Relaxed structures: P4mm BaTiO3(110) on Pbcm CaNb2O4(100)

3 cells of BaTiO3(110) on 1 of CaNb2O4(100), with [1-10] along [001]; the film is strained by +3.7% and −1.9% in the plane and +0.9% along its normal. The learned potential PET-MAD placed the film on the substrate, for up to three pairs of terminations. DFT then relaxed up to 6 Å on each side of the interface, with the rest of the substrate held and the rest of the film rigid, and the same atoms of each slab alone.

The interface (21 Ba, 20 Ca, 40 Nb, 143 O and 21 Ti atoms), relaxed in r2SCAN+rVV10:
245
Lattice="5.8308 0 0 0 11.8797 0 0 0 61.44" pbc="T T F"
Nb 2.915 8.914 6.949
Nb 0 8.914 6.95
O 1.459 7.575 7.615
O 4.374 7.622 7.59
O 1.456 10.199 7.595
O 4.371 10.25 7.615
Ca 4.371 0.111 9.269
Ca 1.457 5.83 9.264
Nb 1.457 8.943 9.333
Nb 4.372 8.878 9.333
O 0.011 1.627 10.171
O 2.905 1.631 10.17
O 2.923 4.316 10.169
O 5.818 4.312 10.167
O 0.023 7.585 10.154
O 2.891 7.584 10.155
O 2.938 10.239 10.158
O 5.805 10.239 10.158
Nb 4.373 2.925 10.938
Nb 1.458 3.018 10.938
Ca 4.373 5.969 11.101
Ca 1.456 11.853 11.105
Nb 0 8.91 11.871
Nb 2.915 8.911 11.871
O 1.461 1.709 12.589
O 4.375 1.671 12.602
O 4.374 4.231 12.589
O 1.457 4.267 12.604
O 1.459 7.638 12.703
O 4.373 7.604 12.691
O 1.456 10.216 12.694
O 4.372 10.18 12.707
Nb 0 2.97 13.433
Nb 2.915 2.97 13.433
Ca 4.373 0.043 14.204
Ca 1.458 5.897 14.204
Nb 4.373 8.865 14.367
Nb 1.458 8.954 14.367
O 0.027 1.637 15.132
O 2.888 1.637 15.132
O 2.942 4.303 15.132
O 5.804 4.303 15.132
O 0.027 7.576 15.21
O 2.888 7.576 15.21
O 2.942 10.243 15.21
O 5.804 10.243 15.21
Nb 4.373 2.925 15.974
Nb 1.458 3.014 15.974
Ca 4.373 5.983 16.137
Ca 1.458 11.837 16.137
Nb 0 8.91 16.908
Nb 2.915 8.91 16.908
O 1.458 1.704 17.627
O 4.373 4.236 17.627
O 4.373 1.661 17.658
O 1.458 4.279 17.658
O 4.373 7.601 17.732
O 1.458 10.219 17.732
O 1.458 7.644 17.762
O 4.373 10.176 17.762
Nb 0 2.97 18.481
Nb 2.915 2.97 18.481
Ca 4.373 0.043 19.253
Ca 1.458 5.897 19.253
Nb 4.373 8.865 19.415
Nb 1.458 8.954 19.415
O 0.027 1.637 20.18
O 2.888 1.637 20.18
O 2.942 4.303 20.18
O 5.804 4.303 20.18
O 0.027 7.576 20.258
O 2.888 7.576 20.258
O 2.942 10.243 20.258
O 5.804 10.243 20.258
Nb 4.373 2.925 21.023
Nb 1.458 3.014 21.023
Ca 4.373 5.983 21.185
Ca 1.458 11.837 21.185
Nb 0 8.91 21.957
Nb 2.915 8.91 21.957
O 1.458 1.704 22.676
O 4.373 1.661 22.706
O 4.373 4.236 22.676
O 1.458 4.279 22.706
O 1.458 7.644 22.811
O 4.373 7.601 22.78
O 1.458 10.219 22.78
O 4.373 10.176 22.811
Nb 0 2.97 23.53
Nb 2.915 2.97 23.53
Ca 4.373 0.043 24.301
Ca 1.458 5.897 24.301
Nb 4.373 8.865 24.464
Nb 1.458 8.954 24.464
O 0.027 1.637 25.229
O 2.888 1.637 25.229
O 2.942 4.303 25.229
O 5.804 4.303 25.229
O 0.027 7.576 25.306
O 2.888 7.576 25.306
O 2.942 10.243 25.306
O 5.804 10.243 25.306
Nb 4.373 2.925 26.072
Nb 1.458 3.014 26.072
Ca 4.373 5.983 26.234
Ca 1.458 11.837 26.234
Nb 0 8.91 27.005
Nb 2.915 8.91 27.005
O 1.466 1.701 27.705
O 4.383 1.658 27.738
O 4.381 4.242 27.706
O 1.467 4.287 27.74
O 4.373 7.625 27.835
O 1.458 10.192 27.837
O 1.459 7.667 27.872
O 4.374 10.146 27.874
Nb 0.013 2.974 28.554
Nb 2.927 2.973 28.557
Ca 4.381 0.024 29.342
Ca 1.472 5.905 29.353
Nb 1.459 8.943 29.538
Nb 4.375 8.86 29.54
O 0.052 1.624 30.223
O 2.903 1.622 30.226
O 2.967 4.312 30.254
O 5.819 4.309 30.253
O 0.008 7.57 30.282
O 2.916 7.571 30.286
O 2.922 10.236 30.272
O 5.828 10.236 30.271
Nb 4.403 2.918 31.063
Nb 1.48 2.993 31.079
Ca 1.46 11.798 31.154
Ca 4.387 6.022 31.25
O 1.501 1.637 32.731
O 4.429 1.616 32.707
O 4.423 4.243 32.734
O 1.507 4.152 32.841
Nb 3 2.888 33.506
Nb 0.019 2.895 33.585
O 4.333 2.897 35.084
O 4.316 6.828 35.191
O 4.284 10.781 35.243
Ba 2.865 8.799 36.34
O 0.09 0.869 36.397
Ba 2.89 0.893 36.435
Ba 2.881 4.848 36.428
O 0.103 4.868 36.393
Ti 5.535 6.829 36.432
O 0.141 8.808 36.364
Ti 5.53 10.775 36.449
Ti 5.781 2.861 36.544
O 1.46 2.868 37.777
O 4.334 2.866 37.812
O 1.586 6.826 37.768
O 1.598 10.787 37.764
O 4.42 6.845 37.864
O 4.434 10.763 37.895
O 2.946 0.887 39.203
O 2.947 4.847 39.201
Ti 2.759 6.831 39.219
O 2.946 8.803 39.211
Ti 2.763 10.771 39.22
Ba 5.797 0.885 39.266
Ti 2.843 2.863 39.259
Ba 5.794 4.851 39.259
Ba 5.791 8.803 39.25
O 1.494 2.86 40.583
O 1.497 6.817 40.582
O 1.496 10.778 40.581
O 4.377 2.864 40.678
O 4.412 6.818 40.692
O 4.41 10.781 40.697
O 0.05 0.851 42.072
Ba 2.834 0.897 42.069
Ti 5.649 2.906 42.071
O 0.05 4.811 42.072
Ba 2.834 4.857 42.069
Ti 5.649 6.866 42.071
O 0.05 8.771 42.072
Ba 2.834 8.817 42.069
Ti 5.649 10.826 42.071
O 1.51 2.85 43.53
O 4.425 2.85 43.452
O 1.51 6.81 43.53
O 4.425 6.81 43.452
O 1.51 10.77 43.53
O 4.425 10.77 43.452
O 2.965 0.851 44.907
Ba 5.749 0.897 44.905
Ti 2.734 2.906 44.907
O 2.965 4.811 44.907
Ba 5.749 4.857 44.905
Ti 2.734 6.866 44.907
O 2.965 8.771 44.907
Ba 5.749 8.817 44.905
Ti 2.734 10.826 44.907
O 1.51 2.85 46.287
O 1.51 6.81 46.287
O 1.51 10.77 46.287
O 4.426 2.85 46.365
O 4.426 6.81 46.365
O 4.426 10.77 46.365
O 0.05 0.851 47.743
Ba 2.834 0.897 47.74
Ti 5.649 2.906 47.742
O 0.05 4.811 47.743
Ba 2.834 4.857 47.74
Ti 5.649 6.866 47.742
O 0.05 8.771 47.743
Ba 2.834 8.817 47.74
Ti 5.649 10.826 47.742
O 4.425 2.85 49.123
O 4.425 6.81 49.123
O 4.425 10.77 49.123
O 1.51 2.85 49.201
O 1.51 6.81 49.201
O 1.51 10.77 49.201
O 2.934 0.858 50.602
Ba 5.765 0.889 50.554
Ti 2.733 2.897 50.607
O 2.934 4.818 50.602
Ba 5.765 4.849 50.554
Ti 2.733 6.857 50.607
O 2.934 8.778 50.602
Ba 5.765 8.809 50.554
Ti 2.733 10.816 50.607
O 4.401 2.853 51.934
O 4.401 6.813 51.934
O 4.401 10.773 51.934
O 1.561 2.855 52.032
O 1.561 6.815 52.032
O 1.561 10.775 52.032
Ti 5.487 2.866 53.378
Ti 5.487 6.826 53.378
Ti 5.487 10.786 53.378
O 0.1 0.875 53.458
Ba 2.823 0.883 53.486
O 0.1 4.835 53.458
Ba 2.823 4.843 53.486
O 0.1 8.795 53.458
Ba 2.823 8.803 53.486
O 4.234 2.861 54.57
O 4.234 6.821 54.57
O 4.234 10.781 54.57

The strained slab of P4mm BaTiO3(110) alone (21 Ba, 63 O and 21 Ti atoms), relaxed in r2SCAN+rVV10:
105
Lattice="5.8308 0 0 0 11.8797 0 0 0 33.6" pbc="T T F"
O 4.311 2.852 7.14
O 4.31 6.811 7.14
O 4.31 10.772 7.141
Ba 2.883 0.875 8.213
Ba 2.883 4.835 8.213
Ba 2.882 8.795 8.212
O 0.144 0.869 8.281
Ti 5.55 2.853 8.346
O 0.145 4.83 8.281
Ti 5.55 6.813 8.346
O 0.145 8.79 8.28
Ti 5.55 10.773 8.346
O 1.618 2.849 9.653
O 1.618 6.809 9.653
O 1.618 10.768 9.653
O 4.452 2.846 9.785
O 4.452 6.806 9.785
O 4.452 10.766 9.785
O 2.982 0.854 11.098
Ba 5.811 0.88 11.15
Ti 2.78 2.883 11.093
O 2.982 4.814 11.098
Ti 2.78 6.843 11.093
O 2.982 8.774 11.098
Ti 2.781 10.802 11.093
Ba 5.811 4.84 11.15
Ba 5.811 8.8 11.15
O 1.536 2.842 12.474
O 1.536 6.802 12.474
O 1.536 10.762 12.474
O 4.461 2.844 12.6
O 4.461 6.804 12.6
O 4.461 10.764 12.6
O 0.093 0.84 13.967
Ba 2.878 0.886 13.965
Ti 5.693 2.896 13.967
O 0.093 4.8 13.967
Ba 2.878 4.846 13.965
Ti 5.693 6.855 13.967
O 0.093 8.76 13.967
Ba 2.878 8.806 13.965
Ti 5.693 10.815 13.967
O 4.469 2.84 15.347
O 4.469 6.799 15.347
O 4.469 10.759 15.347
O 1.554 2.839 15.425
O 1.554 6.799 15.425
O 1.554 10.759 15.425
O 3.009 0.84 16.803
Ba 5.793 0.886 16.8
Ti 2.778 2.896 16.802
O 3.009 4.8 16.803
Ba 5.793 4.846 16.8
Ti 2.778 6.855 16.802
O 3.009 8.76 16.803
Ba 5.793 8.806 16.8
Ti 2.778 10.815 16.802
O 1.553 2.84 18.183
O 1.553 6.799 18.183
O 1.553 10.759 18.183
O 4.47 2.839 18.261
O 4.47 6.799 18.261
O 4.47 10.759 18.261
O 0.093 0.84 19.638
Ba 2.878 0.886 19.636
Ti 5.693 2.896 19.638
O 0.093 4.8 19.638
Ba 2.878 4.846 19.636
Ti 5.693 6.855 19.638
O 0.093 8.76 19.638
Ba 2.878 8.806 19.636
Ti 5.693 10.815 19.638
O 4.469 2.84 21.018
O 4.469 6.799 21.018
O 4.469 10.759 21.018
O 1.554 2.839 21.096
O 1.554 6.799 21.096
O 1.554 10.759 21.096
Ba 5.809 0.878 22.45
Ba 5.809 4.838 22.45
Ba 5.809 8.798 22.45
O 2.978 0.848 22.497
Ti 2.777 2.886 22.502
O 2.978 4.808 22.497
Ti 2.777 6.846 22.502
O 2.978 8.767 22.497
Ti 2.777 10.806 22.502
O 4.445 2.843 23.829
O 4.445 6.803 23.829
O 4.445 10.762 23.829
O 1.605 2.845 23.928
O 1.605 6.805 23.928
O 1.605 10.764 23.928
Ti 5.531 2.855 25.274
Ti 5.531 6.815 25.274
Ti 5.531 10.775 25.274
O 0.144 0.865 25.353
Ba 2.866 0.873 25.382
O 0.144 4.825 25.353
Ba 2.866 4.833 25.382
O 0.144 8.785 25.353
Ba 2.866 8.792 25.382
O 4.277 2.85 26.465
O 4.277 6.81 26.465
O 4.277 10.77 26.465

The interface (21 Ba, 20 Ca, 40 Nb, 143 O and 21 Ti atoms), relaxed in r2SCAN+rVV10:
245
Lattice="5.8308 0 0 0 11.8797 0 0 0 60.48" pbc="T T F"
Nb 1.459 8.869 6.7
Nb 4.375 8.962 6.7
O 2.969 7.565 7.372
O 5.784 7.565 7.371
O 0.051 10.262 7.376
O 2.867 10.26 7.377
Ca 4.377 5.954 8.467
Ca 1.462 11.871 8.475
Nb 0 8.913 9.116
Nb 2.916 8.912 9.116
O 1.456 1.699 9.873
O 4.37 1.692 9.909
O 4.369 4.249 9.873
O 1.453 4.255 9.906
O 1.458 7.647 9.934
O 4.374 7.618 9.929
O 1.457 10.205 9.933
O 4.372 10.175 9.941
Nb 2.914 2.973 10.631
Nb 5.829 2.974 10.631
Ca 4.374 0.062 11.421
Ca 1.458 5.883 11.42
Nb 1.457 8.948 11.611
Nb 4.373 8.873 11.611
O 0.023 1.648 12.336
O 2.896 1.648 12.337
O 2.937 4.294 12.338
O 5.81 4.294 12.338
O 0.022 7.573 12.434
O 2.896 7.572 12.435
O 2.937 10.247 12.437
O 5.809 10.247 12.437
Nb 4.373 2.925 13.189
Nb 1.458 3.014 13.189
Ca 4.373 5.983 13.351
Ca 1.458 11.837 13.351
Nb 0 8.91 14.123
Nb 2.915 8.91 14.123
O 1.458 1.704 14.842
O 4.373 4.236 14.842
O 4.373 1.661 14.873
O 1.458 4.279 14.873
O 4.373 7.601 14.946
O 1.458 10.219 14.946
O 1.458 7.644 14.977
O 4.373 10.176 14.977
Nb 0 2.97 15.696
Nb 2.915 2.97 15.696
Ca 4.373 0.043 16.468
Ca 1.458 5.897 16.468
Nb 4.373 8.865 16.63
Nb 1.458 8.954 16.63
O 0.027 1.637 17.395
O 2.888 1.637 17.395
O 2.942 4.303 17.395
O 5.804 4.303 17.395
O 0.027 7.576 17.473
O 2.888 7.576 17.473
O 2.942 10.243 17.473
O 5.804 10.243 17.473
Nb 4.373 2.925 18.238
Nb 1.458 3.014 18.238
Ca 4.373 5.983 18.4
Ca 1.458 11.837 18.4
Nb 0 8.91 19.171
Nb 2.915 8.91 19.171
O 1.458 1.704 19.89
O 4.373 1.661 19.921
O 4.373 4.236 19.89
O 1.458 4.279 19.921
O 1.458 7.644 20.026
O 4.373 7.601 19.995
O 1.458 10.219 19.995
O 4.373 10.176 20.026
Nb 0 2.97 20.744
Nb 2.915 2.97 20.744
Ca 4.373 0.043 21.516
Ca 1.458 5.897 21.516
Nb 4.373 8.865 21.678
Nb 1.458 8.954 21.678
O 0.027 1.637 22.443
O 2.888 1.637 22.443
O 2.942 4.303 22.443
O 5.804 4.303 22.443
O 0.027 7.576 22.521
O 2.888 7.576 22.521
O 2.942 10.243 22.521
O 5.804 10.243 22.521
Nb 4.373 2.925 23.286
Nb 1.458 3.014 23.286
Ca 4.373 5.983 23.448
Ca 1.458 11.837 23.448
Nb 0 8.91 24.22
Nb 2.915 8.91 24.22
O 1.458 1.704 24.939
O 4.373 4.236 24.939
O 4.373 1.661 24.97
O 1.458 4.279 24.97
O 4.373 7.601 25.043
O 1.458 10.219 25.043
O 1.458 7.644 25.074
O 4.373 10.176 25.074
Nb 0 2.97 25.793
Nb 2.915 2.97 25.793
Ca 4.373 0.043 26.565
Ca 1.458 5.897 26.565
Nb 4.373 8.865 26.727
Nb 1.458 8.954 26.727
O 0.038 1.633 27.46
O 2.902 1.632 27.463
O 2.954 4.308 27.459
O 5.816 4.309 27.462
O 0.027 7.604 27.59
O 2.888 7.605 27.589
O 2.941 10.219 27.588
O 5.804 10.216 27.589
Nb 4.393 2.925 28.289
Nb 1.476 3.016 28.285
Ca 4.383 6.016 28.495
Ca 1.46 11.807 28.51
Nb 2.915 8.919 29.344
Nb 5.825 8.912 29.346
O 1.479 1.718 29.923
O 4.389 4.233 29.924
O 4.423 1.663 29.984
O 1.505 4.282 29.971
O 4.355 7.628 30.029
O 1.446 10.192 30.037
O 1.459 7.659 30.108
O 4.373 10.169 30.108
Nb 2.958 2.947 30.739
Nb 0.033 2.994 30.746
Ca 1.686 6.007 31.638
Ca 4.504 11.765 31.786
O 3.054 1.651 32.405
O 2.909 4.263 32.402
O 0.012 1.734 32.464
O 0.151 4.299 32.452
Nb 1.522 2.91 33.13
Nb 4.447 3.137 33.312
O 4.839 10.685 33.976
O 2.375 6.551 34.174
O 2.755 2.716 34.647
O 4.449 4.767 34.988
Ti 3.728 6.481 35.337
O 4.263 8.336 35.441
Ba 1.156 8.405 35.588
Ti 4.286 10.335 35.627
Ba 1.236 0.527 35.659
O 4.167 0.543 35.834
Ba 1.107 4.568 35.793
Ti 4.162 2.313 35.936
O 2.652 10.345 36.637
O 2.786 6.392 36.914
O 5.66 10.374 36.908
O 5.673 2.564 37.053
O 5.772 6.498 37.092
O 2.717 2.607 37.196
O 1.306 0.493 38.361
Ba 4.138 8.384 38.393
O 1.36 8.451 38.391
Ti 1.25 2.516 38.537
O 1.282 4.517 38.51
Ba 4.157 4.537 38.511
Ti 1.129 6.481 38.502
Ti 1.211 10.406 38.494
Ba 4.17 0.505 38.557
O 5.675 2.472 39.839
O 2.752 10.424 39.828
O 5.707 10.4 39.757
O 2.716 2.487 39.935
O 2.785 6.478 39.892
O 5.694 6.503 39.854
Ba 1.201 0.537 41.303
O 4.247 0.491 41.305
Ti 4.017 2.546 41.305
Ba 1.201 4.497 41.303
O 4.247 4.451 41.305
Ti 4.017 6.506 41.305
O 4.247 8.411 41.305
Ba 1.201 8.456 41.303
Ti 4.017 10.466 41.305
O 2.792 2.49 42.685
O 2.792 6.45 42.685
O 2.792 10.41 42.685
O 5.709 2.49 42.763
O 5.709 6.45 42.763
O 5.709 10.409 42.763
O 1.332 0.491 44.141
Ba 4.116 0.537 44.139
Ti 1.101 2.546 44.14
O 1.332 4.451 44.141
Ba 4.116 4.497 44.139
Ti 1.101 6.506 44.14
O 1.332 8.411 44.141
Ba 4.116 8.456 44.139
Ti 1.101 10.466 44.14
O 5.707 2.49 45.521
O 5.707 6.45 45.521
O 5.707 10.41 45.521
O 2.793 2.49 45.599
O 2.793 6.45 45.599
O 2.793 10.409 45.599
Ba 1.201 0.537 46.974
O 4.247 0.491 46.976
Ti 4.017 2.546 46.976
Ba 1.201 4.497 46.974
O 4.247 4.451 46.976
Ti 4.017 6.506 46.976
O 4.247 8.411 46.976
Ba 1.201 8.456 46.974
Ti 4.017 10.466 46.976
O 2.792 2.49 48.356
O 5.709 2.49 48.434
O 2.792 6.45 48.356
O 5.709 6.45 48.434
O 2.792 10.41 48.356
O 5.709 10.409 48.434
O 1.302 0.498 49.835
Ba 4.133 0.529 49.788
Ti 1.1 2.536 49.84
O 1.302 4.458 49.835
Ba 4.133 4.489 49.788
Ti 1.1 6.496 49.84
O 1.302 8.418 49.835
Ba 4.133 8.449 49.788
Ti 1.1 10.456 49.84
O 2.768 2.493 51.168
O 2.768 6.453 51.168
O 2.768 10.413 51.168
O 5.759 2.495 51.266
O 5.759 6.455 51.266
O 5.759 10.415 51.266
Ti 3.854 2.506 52.612
Ti 3.854 6.465 52.612
Ti 3.854 10.425 52.612
Ba 1.19 0.523 52.72
O 4.298 0.515 52.691
Ba 1.19 4.483 52.72
O 4.298 4.475 52.691
Ba 1.19 8.443 52.72
O 4.298 8.435 52.691
O 2.601 2.501 53.803
O 2.601 6.46 53.803
O 2.601 10.42 53.803
